Relaxed structures: Fm-3m SrO(100) on P42/nmc ZrO2(100)

3 cells of SrO(100) on 2 of ZrO2(100), with [011] along [010]; the film is strained by −1.2% and −4.8% in the plane and +1.8% along its normal. The learned potential PET-MAD placed the film on the substrate, for up to three pairs of terminations. DFT then relaxed up to 6 Å on each side of the interface, with the rest of the substrate held and the rest of the film rigid, and the same atoms of each slab alone.

The interface (65 O, 21 Sr and 22 Zr atoms), relaxed in r2SCAN+rVV10:
108
Lattice="3.5958 0 0 0 10.4024 0 0 0 50.4" pbc="T T F"
O 1.797 0.977 7.064
O 1.797 3.429 7.119
O 1.797 6.178 7.064
O 1.797 8.63 7.119
Zr 0 2.107 7.403
Zr 0 7.309 7.403
Zr 1.799 4.759 8.669
Zr 1.799 9.96 8.669
O 0.001 0.749 8.923
O 0.001 5.95 8.923
O 3.594 3.389 8.956
O 3.594 8.59 8.956
O 1.795 4.185 10.733
O 1.795 9.386 10.733
O 1.799 1.598 10.887
Zr 0.003 2.546 10.89
O 1.799 6.799 10.887
Zr 0.003 7.747 10.89
Zr 1.798 0 12.575
O 0 1.041 12.575
O 0 3.642 12.575
Zr 1.798 5.201 12.575
O 0 6.242 12.575
O 0 8.843 12.575
O 1.798 1.56 14.372
Zr 0 2.601 14.372
O 1.798 4.16 14.372
O 1.798 6.761 14.372
Zr 0 7.802 14.372
O 1.798 9.361 14.372
Zr 1.798 0 16.171
O 0 1.041 16.171
O 0 3.642 16.171
Zr 1.798 5.201 16.171
O 0 6.242 16.171
O 0 8.843 16.171
O 1.798 1.56 17.968
Zr 0 2.601 17.968
O 1.798 4.16 17.968
O 1.798 6.761 17.968
Zr 0 7.802 17.968
O 1.798 9.361 17.968
Zr 1.798 0 19.766
O 0 1.041 19.766
O 0 3.642 19.766
Zr 1.798 5.201 19.766
O 0 6.242 19.766
O 0 8.843 19.766
O 1.798 1.576 21.545
Zr 0.001 2.608 21.54
O 1.798 6.768 21.514
Zr 0 7.739 21.484
O 1.798 9.348 21.522
O 1.798 4.19 21.626
O 0 0.968 23.324
O 0 8.804 23.287
O 0 3.582 23.42
Zr 1.798 10.237 23.372
O 0 6.157 23.465
Zr 1.798 5.001 23.648
Zr 0 2.266 25.015
Zr 0 7.71 25.008
O 1.798 9.024 25.047
O 1.798 1.194 25.091
O 1.798 3.713 25.288
O 1.798 6.509 25.293
O 0 8.321 27.146
Sr 1.798 10.229 27.123
O 0 1.737 27.183
Sr 1.798 3.442 27.699
Sr 1.798 6.64 27.724
O 0 5.042 28.042
O 1.798 10.232 30.098
Sr 0 1.554 30.19
Sr 0 8.518 30.218
O 1.798 3.24 30.33
O 1.798 6.832 30.337
Sr 0 5.031 30.386
O 0 1.568 32.886
Sr 1.798 3.301 32.886
O 0 5.035 32.886
Sr 1.798 6.769 32.886
O 0 8.503 32.886
Sr 1.798 10.236 32.886
Sr 0 1.568 35.505
O 1.798 3.301 35.505
Sr 0 5.035 35.505
O 1.798 6.769 35.505
Sr 0 8.503 35.505
O 1.798 10.236 35.505
O 0 1.568 38.125
Sr 1.798 3.301 38.125
O 0 5.035 38.125
Sr 1.798 6.769 38.125
O 0 8.503 38.125
Sr 1.798 10.236 38.125
Sr 3.595 1.569 40.744
O 1.798 3.304 40.737
Sr 3.595 5.036 40.744
O 1.798 6.771 40.737
Sr 3.595 8.504 40.744
O 1.798 10.239 40.737
O 0 1.565 43.258
Sr 1.798 3.301 43.348
O 0 5.032 43.258
Sr 1.798 6.768 43.348
O 0 8.5 43.258
Sr 1.798 10.236 43.348

The strained slab of Fm-3m SrO(100) alone (21 O and 21 Sr atoms), relaxed in r2SCAN+rVV10:
42
Lattice="3.5958 0 0 0 10.4024 0 0 0 28.8" pbc="T T F"
O 0 1.574 6.649
Sr 1.798 3.308 6.581
O 0 5.041 6.649
Sr 1.798 6.775 6.58
O 0 8.509 6.649
Sr 1.798 10.243 6.58
O 1.798 3.308 9.145
O 1.798 6.776 9.145
O 1.798 10.243 9.145
Sr 0 1.574 9.173
Sr 0 5.042 9.173
Sr 0 8.509 9.172
O 0 1.575 11.781
Sr 1.798 3.308 11.781
O 0 5.042 11.781
Sr 1.798 6.776 11.781
O 0 8.509 11.781
Sr 1.798 10.243 11.781
Sr 0 1.575 14.4
O 1.798 3.308 14.4
Sr 0 5.042 14.4
O 1.798 6.776 14.4
Sr 0 8.509 14.4
O 1.798 10.243 14.4
O 0 1.575 17.02
Sr 1.798 3.308 17.02
O 0 5.042 17.02
Sr 1.798 6.776 17.02
O 0 8.509 17.02
Sr 1.798 10.243 17.02
Sr 0 1.576 19.64
O 1.798 3.311 19.632
Sr 0 5.043 19.64
O 1.798 6.778 19.632
Sr 0 8.511 19.64
O 1.798 10.245 19.632
O 0.001 1.572 22.153
Sr 1.799 3.308 22.243
O 0.001 5.039 22.153
Sr 1.799 6.775 22.243
O 0.001 8.507 22.153
Sr 1.799 10.243 22.243
